Relaxed structures from a DFT study of these cases:
- a 2-atom In cluster on Ru(0001), with a full layer of H in fcc hollows
- a single In adatom on Ru(0001), with a full layer of H in fcc hollows
- a 3-atom In cluster on Ru(0001), with a full layer of H in fcc hollows
- a 4-atom In cluster on Ru(0001), with a full layer of H in fcc hollows
- a 5-atom In cluster on Ru(0001), with a full layer of H in fcc hollows
- a 6-atom In cluster on Ru(0001), with a full layer of H in fcc hollows

They can include metastable forms and reference structures, such as a clean host or a free molecule. Learned potentials proposed many of the starting structures, and made any amorphous part.

A slab (H16InRu64), relaxed in r2SCAN+rVV10 with the first 32 atoms held:
81
Lattice="10.788 0 0 -5.394 9.3427 0 0 0 25.9" pbc="T T F"
Ru -0.002 1.559 2
Ru 2.695 1.559 2
Ru 5.392 1.559 2
Ru 8.089 1.559 2
Ru -1.35 3.894 2
Ru 1.347 3.894 2
Ru 4.044 3.894 2
Ru 6.741 3.894 2
Ru -2.699 6.23 2
Ru -0.002 6.23 2
Ru 2.695 6.23 2
Ru 5.392 6.23 2
Ru -4.047 8.566 2
Ru -1.35 8.566 2
Ru 1.347 8.566 2
Ru 4.044 8.566 2
Ru 1.347 0.78 4.126
Ru 4.044 0.78 4.126
Ru 6.741 0.78 4.126
Ru 9.438 0.78 4.126
Ru -0.002 3.116 4.126
Ru 2.695 3.116 4.126
Ru 5.392 3.116 4.126
Ru 8.089 3.116 4.126
Ru -1.35 5.452 4.126
Ru 1.347 5.452 4.126
Ru 4.044 5.452 4.126
Ru 6.741 5.452 4.126
Ru -2.699 7.787 4.126
Ru -0.002 7.787 4.126
Ru 2.695 7.787 4.126
Ru 5.392 7.787 4.126
Ru -0.002 1.557 6.227
Ru 2.697 1.56 6.235
Ru 5.392 1.558 6.233
Ru 8.087 1.56 6.235
Ru -1.351 3.896 6.229
Ru 1.347 3.896 6.229
Ru 4.043 3.895 6.232
Ru 6.741 3.895 6.233
Ru -2.698 6.229 6.229
Ru -0.002 6.23 6.221
Ru 2.694 6.229 6.229
Ru 5.392 6.228 6.235
Ru -4.049 8.567 6.227
Ru -1.349 8.566 6.229
Ru 1.345 8.566 6.229
Ru 4.045 8.566 6.227
Ru 1.347 0.78 8.342
Ru 4.044 0.784 8.343
Ru 6.741 0.784 8.343
Ru 9.439 0.78 8.342
Ru -0.001 3.099 8.334
Ru 2.7 3.114 8.343
Ru 5.393 3.116 8.342
Ru 8.086 3.114 8.343
Ru 4.048 5.449 8.344
Ru 6.738 5.449 8.344
Ru -2.713 7.795 8.335
Ru 2.71 7.795 8.334
Ru 5.393 7.788 8.342
Ru -1.364 5.443 8.352
Ru 1.361 5.443 8.351
Ru -0.001 7.804 8.352
H -0.001 0.001 9.375
H 2.688 0.002 9.378
H 8.097 0.002 9.378
H 1.345 2.33 9.377
H 4.041 2.335 9.382
H 6.744 2.336 9.381
H 9.441 2.33 9.377
H -0.001 4.634 9.361
H -2.681 4.683 9.392
H 2.68 4.682 9.392
H 5.393 4.676 9.382
H -4.051 7.015 9.378
H -1.385 7.029 9.36
H 1.381 7.028 9.361
H 4.049 7.014 9.377
H -0.002 9.324 9.392
In -0.005 6.231 11.105

A slab (H16InRu64), relaxed in r2SCAN+rVV10 with the first 32 atoms held:
81
Lattice="10.788 0 0 -5.394 9.3427 0 0 0 25.9" pbc="T T F"
Ru -0.002 1.559 2
Ru 2.695 1.559 2
Ru 5.392 1.559 2
Ru 8.089 1.559 2
Ru -1.35 3.894 2
Ru 1.347 3.894 2
Ru 4.044 3.894 2
Ru 6.741 3.894 2
Ru -2.699 6.23 2
Ru -0.002 6.23 2
Ru 2.695 6.23 2
Ru 5.392 6.23 2
Ru -4.047 8.566 2
Ru -1.35 8.566 2
Ru 1.347 8.566 2
Ru 4.044 8.566 2
Ru 1.347 0.78 4.126
Ru 4.044 0.78 4.126
Ru 6.741 0.78 4.126
Ru 9.438 0.78 4.126
Ru -0.002 3.116 4.126
Ru 2.695 3.116 4.126
Ru 5.392 3.116 4.126
Ru 8.089 3.116 4.126
Ru -1.35 5.452 4.126
Ru 1.347 5.452 4.126
Ru 4.044 5.452 4.126
Ru 6.741 5.452 4.126
Ru -2.699 7.787 4.126
Ru -0.002 7.787 4.126
Ru 2.695 7.787 4.126
Ru 5.392 7.787 4.126
Ru -0.002 1.56 6.231
Ru 2.696 1.559 6.23
Ru 5.394 1.56 6.234
Ru 8.088 1.559 6.234
Ru -1.35 3.895 6.23
Ru 1.346 3.896 6.224
Ru 4.043 3.895 6.229
Ru 6.74 3.893 6.233
Ru -2.698 6.229 6.232
Ru -0.001 6.229 6.224
Ru 2.695 6.23 6.224
Ru 5.392 6.229 6.231
Ru -4.048 8.566 6.231
Ru -1.35 8.566 6.23
Ru 1.347 8.565 6.23
Ru 4.043 8.566 6.231
Ru 1.347 0.779 8.341
Ru 4.044 0.78 8.343
Ru 6.742 0.783 8.344
Ru 9.438 0.78 8.343
Ru -0.006 3.102 8.34
Ru 2.701 3.099 8.339
Ru 5.395 3.114 8.344
Ru 8.089 3.115 8.344
Ru -1.364 5.454 8.34
Ru 4.061 5.455 8.34
Ru 6.741 5.451 8.343
Ru -2.699 7.787 8.341
Ru -0.013 7.8 8.339
Ru 2.707 7.799 8.341
Ru 5.394 7.788 8.34
Ru 1.345 5.45 8.363
H 0.003 0 9.375
H 2.692 -0.001 9.375
H -1.343 2.336 9.383
H 1.348 2.336 9.383
H 4.037 2.335 9.382
H 6.741 2.337 9.382
H -2.696 4.679 9.382
H -0.011 4.667 9.368
H 2.718 4.657 9.356
H 5.389 4.68 9.383
H -4.046 7.013 9.375
H -1.35 7.01 9.383
H 1.344 7.034 9.357
H 4.043 7.008 9.385
H -0.007 9.339 9.382
H 2.7 9.337 9.383
In 1.444 5.498 11.204

A slab (H16InRu64), relaxed in RPBE with the first 32 atoms held:
81
Lattice="10.788 0 0 -5.394 9.3427 0 0 0 25.9" pbc="T T F"
Ru -0.002 1.559 2
Ru 2.695 1.559 2
Ru 5.392 1.559 2
Ru 8.089 1.559 2
Ru -1.35 3.894 2
Ru 1.347 3.894 2
Ru 4.044 3.894 2
Ru 6.741 3.894 2
Ru -2.699 6.23 2
Ru -0.002 6.23 2
Ru 2.695 6.23 2
Ru 5.392 6.23 2
Ru -4.047 8.566 2
Ru -1.35 8.566 2
Ru 1.347 8.566 2
Ru 4.044 8.566 2
Ru 1.347 0.78 4.126
Ru 4.044 0.78 4.126
Ru 6.741 0.78 4.126
Ru 9.438 0.78 4.126
Ru -0.002 3.116 4.126
Ru 2.695 3.116 4.126
Ru 5.392 3.116 4.126
Ru 8.089 3.116 4.126
Ru -1.35 5.452 4.126
Ru 1.347 5.452 4.126
Ru 4.044 5.452 4.126
Ru 6.741 5.452 4.126
Ru -2.699 7.787 4.126
Ru -0.002 7.787 4.126
Ru 2.695 7.787 4.126
Ru 5.392 7.787 4.126
Ru -0.002 1.558 6.275
Ru 2.697 1.56 6.283
Ru 5.392 1.558 6.279
Ru 8.088 1.56 6.283
Ru -1.351 3.897 6.277
Ru 1.347 3.897 6.277
Ru 4.043 3.895 6.279
Ru 6.741 3.895 6.279
Ru -2.697 6.229 6.277
Ru -0.002 6.23 6.267
Ru 2.694 6.229 6.277
Ru 5.392 6.228 6.283
Ru -4.048 8.566 6.275
Ru -1.348 8.565 6.277
Ru 1.345 8.565 6.277
Ru 4.044 8.566 6.275
Ru 1.346 0.78 8.436
Ru 4.044 0.785 8.436
Ru 6.741 0.785 8.436
Ru 9.439 0.78 8.436
Ru -0.002 3.102 8.427
Ru 2.699 3.114 8.436
Ru 5.392 3.116 8.436
Ru 8.085 3.114 8.436
Ru 4.048 5.449 8.437
Ru 6.737 5.449 8.437
Ru -2.711 7.794 8.427
Ru 2.707 7.794 8.427
Ru 5.392 7.788 8.436
Ru -1.361 5.445 8.45
Ru 1.357 5.445 8.45
Ru -0.002 7.8 8.451
H -0.002 0.002 9.489
H 2.688 0.004 9.489
H 8.097 0.004 9.489
H 1.344 2.33 9.489
H 4.041 2.336 9.494
H 6.743 2.336 9.494
H 9.44 2.33 9.489
H -0.002 4.634 9.488
H -2.683 4.682 9.503
H 2.679 4.682 9.503
H 5.392 4.676 9.494
H -1.384 7.028 9.488
H 1.38 7.028 9.488
H 4.049 7.014 9.489
H 6.735 7.014 9.489
H -0.002 9.326 9.503
In -0.002 6.231 11.329

A slab (H16InRu64), relaxed in PBEsol with the first 32 atoms held:
81
Lattice="10.788 0 0 -5.394 9.3427 0 0 0 25.9" pbc="T T F"
Ru -0.002 1.559 2
Ru 2.695 1.559 2
Ru 5.392 1.559 2
Ru 8.089 1.559 2
Ru -1.35 3.894 2
Ru 1.347 3.894 2
Ru 4.044 3.894 2
Ru 6.741 3.894 2
Ru -2.699 6.23 2
Ru -0.002 6.23 2
Ru 2.695 6.23 2
Ru 5.392 6.23 2
Ru -4.047 8.566 2
Ru -1.35 8.566 2
Ru 1.347 8.566 2
Ru 4.044 8.566 2
Ru 1.347 0.78 4.126
Ru 4.044 0.78 4.126
Ru 6.741 0.78 4.126
Ru 9.438 0.78 4.126
Ru -0.002 3.116 4.126
Ru 2.695 3.116 4.126
Ru 5.392 3.116 4.126
Ru 8.089 3.116 4.126
Ru -1.35 5.452 4.126
Ru 1.347 5.452 4.126
Ru 4.044 5.452 4.126
Ru 6.741 5.452 4.126
Ru -2.699 7.787 4.126
Ru -0.002 7.787 4.126
Ru 2.695 7.787 4.126
Ru 5.392 7.787 4.126
Ru -0.002 1.557 6.218
Ru 2.697 1.56 6.227
Ru 5.392 1.558 6.224
Ru 8.088 1.56 6.227
Ru -1.351 3.896 6.222
Ru 1.347 3.896 6.222
Ru 4.043 3.895 6.224
Ru 6.741 3.895 6.224
Ru -2.697 6.229 6.222
Ru -0.002 6.23 6.215
Ru 2.694 6.229 6.222
Ru 5.392 6.228 6.227
Ru -4.048 8.566 6.218
Ru -1.348 8.565 6.222
Ru 1.345 8.565 6.222
Ru 4.045 8.566 6.218
Ru 1.346 0.78 8.328
Ru 4.044 0.785 8.33
Ru 6.741 0.785 8.33
Ru 9.439 0.78 8.328
Ru -0.002 3.099 8.321
Ru 2.7 3.114 8.33
Ru 5.392 3.116 8.328
Ru 8.085 3.114 8.33
Ru -1.364 5.443 8.342
Ru 1.361 5.444 8.341
Ru 4.048 5.449 8.33
Ru 6.737 5.449 8.33
Ru -2.713 7.796 8.321
Ru -0.002 7.804 8.341
Ru 2.71 7.796 8.321
Ru 5.392 7.788 8.328
H -0.002 4.627 9.35
H -1.391 7.032 9.349
H 1.386 7.032 9.35
H -0.002 0.002 9.361
H 2.688 0.003 9.363
H 8.097 0.003 9.363
H 1.345 2.33 9.362
H 4.041 2.336 9.367
H 6.743 2.336 9.367
H 9.44 2.33 9.363
H -2.685 4.681 9.378
H 2.682 4.681 9.378
H 5.392 4.676 9.367
H 4.049 7.014 9.363
H 6.736 7.015 9.363
H -0.002 9.329 9.378
In -0.004 6.231 11.081

A slab (H16In2Ru64), relaxed in r2SCAN+rVV10 with the first 32 atoms held:
82
Lattice="10.788 0 0 -5.394 9.3427 0 0 0 25.9" pbc="T T F"
Ru -0.002 1.559 2
Ru 2.695 1.559 2
Ru 5.392 1.559 2
Ru 8.089 1.559 2
Ru -1.35 3.894 2
Ru 1.347 3.894 2
Ru 4.044 3.894 2
Ru 6.741 3.894 2
Ru -2.699 6.23 2
Ru -0.002 6.23 2
Ru 2.695 6.23 2
Ru 5.392 6.23 2
Ru -4.047 8.566 2
Ru -1.35 8.566 2
Ru 1.347 8.566 2
Ru 4.044 8.566 2
Ru 1.347 0.78 4.126
Ru 4.044 0.78 4.126
Ru 6.741 0.78 4.126
Ru 9.438 0.78 4.126
Ru -0.002 3.116 4.126
Ru 2.695 3.116 4.126
Ru 5.392 3.116 4.126
Ru 8.089 3.116 4.126
Ru -1.35 5.452 4.126
Ru 1.347 5.452 4.126
Ru 4.044 5.452 4.126
Ru 6.741 5.452 4.126
Ru -2.699 7.787 4.126
Ru -0.002 7.787 4.126
Ru 2.695 7.787 4.126
Ru 5.392 7.787 4.126
Ru -0.007 1.562 6.226
Ru 2.695 1.559 6.234
Ru 5.394 1.558 6.231
Ru 8.089 1.56 6.221
Ru -1.351 3.895 6.221
Ru 1.342 3.894 6.226
Ru 4.041 3.893 6.229
Ru 6.741 3.895 6.23
Ru -2.697 6.23 6.231
Ru -0.006 6.232 6.231
Ru 2.697 6.229 6.223
Ru 5.392 6.234 6.229
Ru -4.048 8.566 6.235
Ru -1.351 8.566 6.233
Ru 1.343 8.569 6.231
Ru 4.042 8.57 6.226
Ru 1.348 0.779 8.34
Ru 4.035 0.778 8.343
Ru 2.698 3.115 8.341
Ru 5.371 3.123 8.334
Ru 1.368 5.463 8.328
Ru 4.04 5.454 8.342
Ru 6.724 5.466 8.334
Ru -2.701 7.796 8.343
Ru -0.008 7.791 8.342
Ru 2.696 7.763 8.328
Ru 5.395 7.786 8.342
Ru 6.721 0.776 8.366
Ru 9.45 0.771 8.354
Ru 0.013 3.11 8.354
Ru 8.083 3.12 8.361
Ru -1.356 5.471 8.367
H 0.061 4.682 9.343
H 2.718 9.285 9.343
H 2.692 0.004 9.385
H 5.405 0.005 9.396
H 10.766 0.004 9.391
H -1.312 2.316 9.389
H 4.037 2.346 9.383
H 1.335 2.354 9.391
H 6.704 2.379 9.364
H 2.697 4.676 9.378
H 5.385 4.677 9.379
H 8.034 4.684 9.364
H -1.347 6.995 9.396
H 1.355 7.004 9.379
H 4.042 7.005 9.378
H 6.73 7.01 9.383
In 7.857 1.374 11.083
In -1.311 4.199 11.083

A slab (H16In2Ru64), relaxed in r2SCAN+rVV10 with the first 32 atoms held:
82
Lattice="10.788 0 0 -5.394 9.3427 0 0 0 25.9" pbc="T T F"
Ru -0.002 1.559 2
Ru 2.695 1.559 2
Ru 5.392 1.559 2
Ru 8.089 1.559 2
Ru -1.35 3.894 2
Ru 1.347 3.894 2
Ru 4.044 3.894 2
Ru 6.741 3.894 2
Ru -2.699 6.23 2
Ru -0.002 6.23 2
Ru 2.695 6.23 2
Ru 5.392 6.23 2
Ru -4.047 8.566 2
Ru -1.35 8.566 2
Ru 1.347 8.566 2
Ru 4.044 8.566 2
Ru 1.347 0.78 4.126
Ru 4.044 0.78 4.126
Ru 6.741 0.78 4.126
Ru 9.438 0.78 4.126
Ru -0.002 3.116 4.126
Ru 2.695 3.116 4.126
Ru 5.392 3.116 4.126
Ru 8.089 3.116 4.126
Ru -1.35 5.452 4.126
Ru 1.347 5.452 4.126
Ru 4.044 5.452 4.126
Ru 6.741 5.452 4.126
Ru -2.699 7.787 4.126
Ru -0.002 7.787 4.126
Ru 2.695 7.787 4.126
Ru 5.392 7.787 4.126
Ru -0.003 1.555 6.23
Ru 2.696 1.556 6.23
Ru 5.392 1.559 6.221
Ru 8.089 1.559 6.221
Ru -1.353 3.892 6.227
Ru 1.346 3.897 6.223
Ru 4.046 3.893 6.227
Ru 6.74 3.891 6.226
Ru -2.699 6.232 6.235
Ru -0.004 6.23 6.229
Ru 2.698 6.23 6.229
Ru 5.392 6.232 6.234
Ru -4.048 8.567 6.233
Ru -1.351 8.569 6.231
Ru 1.346 8.568 6.23
Ru 4.044 8.569 6.231
Ru 1.346 0.776 8.343
Ru 0.017 3.131 8.329
Ru 2.675 3.131 8.329
Ru -1.351 5.457 8.341
Ru 1.346 5.45 8.341
Ru 4.043 5.457 8.342
Ru 6.74 5.456 8.341
Ru -2.707 7.783 8.344
Ru -0.006 7.768 8.335
Ru 2.698 7.767 8.335
Ru 5.398 7.783 8.344
Ru 4.03 0.769 8.367
Ru 6.74 0.777 8.361
Ru 9.45 0.769 8.366
Ru 5.389 3.133 8.352
Ru 8.091 3.133 8.351
H -1.315 2.387 9.347
H 4.005 2.388 9.347
H 2.704 0.013 9.397
H 10.776 0.013 9.396
H 1.346 2.35 9.379
H 6.739 2.375 9.392
H 0.001 4.673 9.378
H 2.692 4.673 9.378
H 5.384 4.658 9.391
H 8.095 4.658 9.39
H -1.349 7.003 9.384
H 1.346 7.003 9.38
H 4.04 7.002 9.384
H 6.74 7.007 9.387
H 0.014 9.296 9.363
H 2.675 9.294 9.362
In 5.098 1.428 11.092
In 8.387 1.417 11.093

A slab (H16In2Ru64), relaxed in RPBE with the first 32 atoms held:
82
Lattice="10.788 0 0 -5.394 9.3427 0 0 0 25.9" pbc="T T F"
Ru -0.002 1.559 2
Ru 2.695 1.559 2
Ru 5.392 1.559 2
Ru 8.089 1.559 2
Ru -1.35 3.894 2
Ru 1.347 3.894 2
Ru 4.044 3.894 2
Ru 6.741 3.894 2
Ru -2.699 6.23 2
Ru -0.002 6.23 2
Ru 2.695 6.23 2
Ru 5.392 6.23 2
Ru -4.047 8.566 2
Ru -1.35 8.566 2
Ru 1.347 8.566 2
Ru 4.044 8.566 2
Ru 1.347 0.78 4.126
Ru 4.044 0.78 4.126
Ru 6.741 0.78 4.126
Ru 9.438 0.78 4.126
Ru -0.002 3.116 4.126
Ru 2.695 3.116 4.126
Ru 5.392 3.116 4.126
Ru 8.089 3.116 4.126
Ru -1.35 5.452 4.126
Ru 1.347 5.452 4.126
Ru 4.044 5.452 4.126
Ru 6.741 5.452 4.126
Ru -2.699 7.787 4.126
Ru -0.002 7.787 4.126
Ru 2.695 7.787 4.126
Ru 5.392 7.787 4.126
Ru -0.005 1.561 6.274
Ru 2.696 1.558 6.282
Ru 5.395 1.557 6.278
Ru 8.089 1.56 6.269
Ru -1.351 3.894 6.269
Ru 1.343 3.893 6.274
Ru 4.043 3.893 6.277
Ru 6.744 3.893 6.28
Ru -2.696 6.229 6.278
Ru -0.006 6.231 6.278
Ru 2.697 6.229 6.273
Ru 5.393 6.232 6.277
Ru -4.046 8.565 6.282
Ru -1.35 8.565 6.279
Ru 1.344 8.569 6.278
Ru 4.043 8.57 6.275
Ru 1.35 0.778 8.433
Ru 4.036 0.777 8.435
Ru 9.448 0.773 8.446
Ru 0.01 3.111 8.446
Ru 2.699 3.114 8.433
Ru 5.376 3.122 8.426
Ru 1.366 5.459 8.42
Ru 4.042 5.453 8.434
Ru 6.728 5.463 8.426
Ru -2.7 7.795 8.435
Ru -0.006 7.79 8.434
Ru 2.698 7.767 8.42
Ru 5.396 7.785 8.433
Ru 6.727 0.777 8.463
Ru 8.087 3.117 8.462
Ru -1.354 5.465 8.463
H 2.694 0.003 9.496
H 5.407 0.007 9.508
H 10.769 0.003 9.498
H -1.314 2.317 9.525
H 4.036 2.343 9.492
H 1.338 2.352 9.498
H 6.706 2.375 9.489
H 0.061 4.679 9.47
H 2.7 4.676 9.488
H 5.385 4.677 9.488
H 8.039 4.685 9.489
H -1.347 6.994 9.508
H 1.358 7.002 9.486
H 4.043 7.003 9.488
H 6.732 7.012 9.492
H 2.721 9.287 9.47
In 7.77 1.304 11.334
In -1.291 4.309 11.333

A slab (H16In2Ru64), relaxed in PBEsol with the first 32 atoms held:
82
Lattice="10.788 0 0 -5.394 9.3427 0 0 0 25.9" pbc="T T F"
Ru -0.002 1.559 2
Ru 2.695 1.559 2
Ru 5.392 1.559 2
Ru 8.089 1.559 2
Ru -1.35 3.894 2
Ru 1.347 3.894 2
Ru 4.044 3.894 2
Ru 6.741 3.894 2
Ru -2.699 6.23 2
Ru -0.002 6.23 2
Ru 2.695 6.23 2
Ru 5.392 6.23 2
Ru -4.047 8.566 2
Ru -1.35 8.566 2
Ru 1.347 8.566 2
Ru 4.044 8.566 2
Ru 1.347 0.78 4.126
Ru 4.044 0.78 4.126
Ru 6.741 0.78 4.126
Ru 9.438 0.78 4.126
Ru -0.002 3.116 4.126
Ru 2.695 3.116 4.126
Ru 5.392 3.116 4.126
Ru 8.089 3.116 4.126
Ru -1.35 5.452 4.126
Ru 1.347 5.452 4.126
Ru 4.044 5.452 4.126
Ru 6.741 5.452 4.126
Ru -2.699 7.787 4.126
Ru -0.002 7.787 4.126
Ru 2.695 7.787 4.126
Ru 5.392 7.787 4.126
Ru -0.005 1.56 6.221
Ru 2.697 1.558 6.225
Ru 5.396 1.556 6.224
Ru 8.09 1.558 6.217
Ru -1.349 3.894 6.217
Ru 1.344 3.893 6.218
Ru 4.042 3.892 6.219
Ru 6.743 3.893 6.223
Ru -2.694 6.228 6.224
Ru -0.005 6.23 6.224
Ru 2.698 6.229 6.212
Ru 5.394 6.232 6.219
Ru -4.046 8.565 6.226
Ru -1.349 8.565 6.225
Ru 1.345 8.569 6.224
Ru 4.044 8.569 6.218
Ru 1.351 0.777 8.327
Ru 4.037 0.776 8.33
Ru 9.451 0.767 8.343
Ru 0.016 3.111 8.342
Ru 2.701 3.113 8.325
Ru 5.373 3.122 8.32
Ru 8.083 3.119 8.347
Ru 1.371 5.461 8.313
Ru 4.042 5.453 8.323
Ru 6.726 5.465 8.32
Ru -2.698 7.795 8.33
Ru -0.007 7.79 8.329
Ru 2.7 7.761 8.312
Ru 5.397 7.784 8.326
Ru 6.724 0.776 8.357
Ru -1.354 5.468 8.357
H 0.077 4.688 9.333
H 2.722 9.268 9.333
H 2.695 0.002 9.37
H 5.401 0.002 9.383
H 10.775 0 9.374
H -1.298 2.308 9.371
H 1.343 2.348 9.374
H 4.038 2.343 9.366
H 6.695 2.384 9.352
H 2.701 4.675 9.36
H 5.384 4.677 9.36
H 8.025 4.689 9.351
H -1.346 7.001 9.383
H 1.358 7.002 9.359
H 4.045 7.003 9.36
H 6.733 7.011 9.366
In 7.891 1.393 11.042
In -1.307 4.156 11.044

A slab (H16In3Ru64), relaxed in r2SCAN+rVV10 with the first 32 atoms held:
83
Lattice="10.788 0 0 -5.394 9.3427 0 0 0 25.9" pbc="T T F"
Ru -0.002 1.559 2
Ru 2.695 1.559 2
Ru 5.392 1.559 2
Ru 8.089 1.559 2
Ru -1.35 3.894 2
Ru 1.347 3.894 2
Ru 4.044 3.894 2
Ru 6.741 3.894 2
Ru -2.699 6.23 2
Ru -0.002 6.23 2
Ru 2.695 6.23 2
Ru 5.392 6.23 2
Ru -4.047 8.566 2
Ru -1.35 8.566 2
Ru 1.347 8.566 2
Ru 4.044 8.566 2
Ru 1.347 0.78 4.126
Ru 4.044 0.78 4.126
Ru 6.741 0.78 4.126
Ru 9.438 0.78 4.126
Ru -0.002 3.116 4.126
Ru 2.695 3.116 4.126
Ru 5.392 3.116 4.126
Ru 8.089 3.116 4.126
Ru -1.35 5.452 4.126
Ru 1.347 5.452 4.126
Ru 4.044 5.452 4.126
Ru 6.741 5.452 4.126
Ru -2.699 7.787 4.126
Ru -0.002 7.787 4.126
Ru 2.695 7.787 4.126
Ru 5.392 7.787 4.126
Ru -0.006 1.556 6.226
Ru 2.695 1.558 6.227
Ru 5.396 1.556 6.226
Ru 8.089 1.556 6.22
Ru -1.353 3.896 6.231
Ru 1.346 3.895 6.227
Ru 4.044 3.895 6.227
Ru 6.744 3.896 6.231
Ru -2.699 6.23 6.232
Ru -0.004 6.232 6.231
Ru 2.695 6.235 6.227
Ru 5.395 6.232 6.231
Ru -4.048 8.563 6.231
Ru -1.35 8.563 6.231
Ru 1.349 8.567 6.22
Ru 4.041 8.567 6.22
Ru 1.368 0.791 8.328
Ru 4.023 0.79 8.328
Ru 0.018 3.129 8.328
Ru 2.696 3.116 8.341
Ru 5.373 3.129 8.328
Ru 1.346 5.428 8.328
Ru 4.045 5.428 8.328
Ru -1.357 5.455 8.343
Ru 6.748 5.455 8.342
Ru -2.698 7.779 8.342
Ru 6.734 0.784 8.363
Ru 9.445 0.784 8.362
Ru 8.09 3.13 8.37
Ru -0.014 7.78 8.37
Ru 2.696 7.779 8.363
Ru 5.405 7.78 8.369
H 0.037 0.048 9.357
H 2.696 0.012 9.379
H 5.352 0.048 9.356
H 8.089 0.002 9.392
H -1.292 2.349 9.357
H 1.35 2.338 9.379
H 4.042 2.339 9.379
H 6.68 2.349 9.356
H 0.007 4.668 9.379
H 2.696 4.67 9.379
H 5.383 4.667 9.379
H 8.09 4.663 9.395
H -1.342 7.013 9.396
H 1.366 6.952 9.357
H 4.023 6.952 9.357
H 6.733 7.013 9.395
In 8.086 1.921 11.093
In 1.028 8.387 11.093
In 4.365 8.379 11.096

A slab (H16In3Ru64), relaxed in r2SCAN+rVV10 with the first 32 atoms held:
83
Lattice="10.788 0 0 -5.394 9.3427 0 0 0 25.9" pbc="T T F"
Ru -0.002 1.559 2
Ru 2.695 1.559 2
Ru 5.392 1.559 2
Ru 8.089 1.559 2
Ru -1.35 3.894 2
Ru 1.347 3.894 2
Ru 4.044 3.894 2
Ru 6.741 3.894 2
Ru -2.699 6.23 2
Ru -0.002 6.23 2
Ru 2.695 6.23 2
Ru 5.392 6.23 2
Ru -4.047 8.566 2
Ru -1.35 8.566 2
Ru 1.347 8.566 2
Ru 4.044 8.566 2
Ru 1.347 0.78 4.126
Ru 4.044 0.78 4.126
Ru 6.741 0.78 4.126
Ru 9.438 0.78 4.126
Ru -0.002 3.116 4.126
Ru 2.695 3.116 4.126
Ru 5.392 3.116 4.126
Ru 8.089 3.116 4.126
Ru -1.35 5.452 4.126
Ru 1.347 5.452 4.126
Ru 4.044 5.452 4.126
Ru 6.741 5.452 4.126
Ru -2.699 7.787 4.126
Ru -0.002 7.787 4.126
Ru 2.695 7.787 4.126
Ru 5.392 7.787 4.126
Ru 0.001 1.56 6.23
Ru 2.692 1.56 6.231
Ru 5.392 1.559 6.227
Ru 8.09 1.559 6.227
Ru -1.348 3.897 6.231
Ru 1.346 3.895 6.232
Ru 4.041 3.897 6.231
Ru 6.741 3.9 6.226
Ru -2.701 6.231 6.219
Ru -0.002 6.227 6.231
Ru 2.695 6.227 6.231
Ru 5.394 6.231 6.219
Ru -4.048 8.563 6.219
Ru -1.355 8.563 6.227
Ru 1.346 8.565 6.227
Ru 4.048 8.563 6.226
Ru 4.062 0.794 8.329
Ru 6.74 0.781 8.341
Ru 9.418 0.794 8.33
Ru 0.005 3.12 8.344
Ru 2.687 3.12 8.344
Ru 5.39 3.093 8.329
Ru 8.09 3.093 8.329
Ru 1.346 5.444 8.344
Ru 0.019 7.798 8.33
Ru 2.673 7.798 8.33
Ru 1.346 0.795 8.37
Ru -1.339 5.445 8.369
Ru 4.031 5.445 8.37
Ru 6.74 5.445 8.363
Ru -2.693 7.791 8.363
Ru 5.385 7.791 8.364
H 2.752 0.011 9.358
H 5.395 0.003 9.38
H 8.086 0.004 9.38
H 10.726 0.011 9.358
H 1.346 2.327 9.396
H 4.051 2.333 9.38
H 6.741 2.335 9.38
H 9.428 2.332 9.381
H 5.412 4.62 9.358
H 8.066 4.619 9.358
H -0.011 4.678 9.396
H 2.704 4.678 9.396
H 1.346 7.02 9.381
H 6.738 7.01 9.399
H -1.315 7.057 9.358
H 4.006 7.057 9.358
In -2.374 6.043 11.099
In 5.064 6.046 11.099
In -4.052 8.942 11.098

A slab (H16In3Ru64), relaxed in r2SCAN+rVV10 with the first 32 atoms held:
83
Lattice="10.788 0 0 -5.394 9.3427 0 0 0 25.9" pbc="T T F"
Ru -0.002 1.559 2
Ru 2.695 1.559 2
Ru 5.392 1.559 2
Ru 8.089 1.559 2
Ru -1.35 3.894 2
Ru 1.347 3.894 2
Ru 4.044 3.894 2
Ru 6.741 3.894 2
Ru -2.699 6.23 2
Ru -0.002 6.23 2
Ru 2.695 6.23 2
Ru 5.392 6.23 2
Ru -4.047 8.566 2
Ru -1.35 8.566 2
Ru 1.347 8.566 2
Ru 4.044 8.566 2
Ru 1.347 0.78 4.126
Ru 4.044 0.78 4.126
Ru 6.741 0.78 4.126
Ru 9.438 0.78 4.126
Ru -0.002 3.116 4.126
Ru 2.695 3.116 4.126
Ru 5.392 3.116 4.126
Ru 8.089 3.116 4.126
Ru -1.35 5.452 4.126
Ru 1.347 5.452 4.126
Ru 4.044 5.452 4.126
Ru 6.741 5.452 4.126
Ru -2.699 7.787 4.126
Ru -0.002 7.787 4.126
Ru 2.695 7.787 4.126
Ru 5.392 7.787 4.126
Ru 0 1.559 6.227
Ru 2.696 1.56 6.235
Ru 5.39 1.56 6.235
Ru 8.086 1.559 6.227
Ru -1.351 3.898 6.229
Ru 1.348 3.895 6.232
Ru 4.043 3.896 6.233
Ru 6.738 3.895 6.232
Ru -2.699 6.23 6.223
Ru -0.003 6.23 6.223
Ru 2.694 6.226 6.23
Ru 5.392 6.226 6.229
Ru -4.045 8.564 6.223
Ru -1.351 8.562 6.228
Ru 1.344 8.564 6.223
Ru 4.043 8.567 6.218
Ru 1.344 0.787 8.337
Ru 4.043 0.79 8.341
Ru 6.741 0.787 8.337
Ru 9.437 0.78 8.337
Ru 0.001 3.084 8.33
Ru 2.705 3.11 8.344
Ru 5.382 3.11 8.343
Ru 8.085 3.084 8.33
Ru 4.043 5.441 8.34
Ru 2.726 7.811 8.32
Ru 5.36 7.811 8.319
Ru -1.351 5.449 8.357
Ru 1.36 5.439 8.386
Ru 6.726 5.439 8.385
Ru -2.705 7.807 8.363
Ru 0.004 7.807 8.364
H 1.418 7.089 9.335
H 6.669 7.09 9.334
H 8.094 0.003 9.377
H 10.78 0.003 9.376
H 1.343 2.328 9.383
H 4.043 2.331 9.39
H 6.743 2.328 9.383
H 9.438 2.329 9.383
H -0.017 4.591 9.358
H 8.101 4.592 9.358
H 2.684 4.683 9.4
H 5.402 4.682 9.4
H 4.043 7.021 9.378
H -1.351 7.106 9.385
H -2.709 9.327 9.391
H 0.007 9.327 9.392
In -2.99 6.156 10.898
In 0.286 6.152 10.897
In -1.35 6.876 13.376
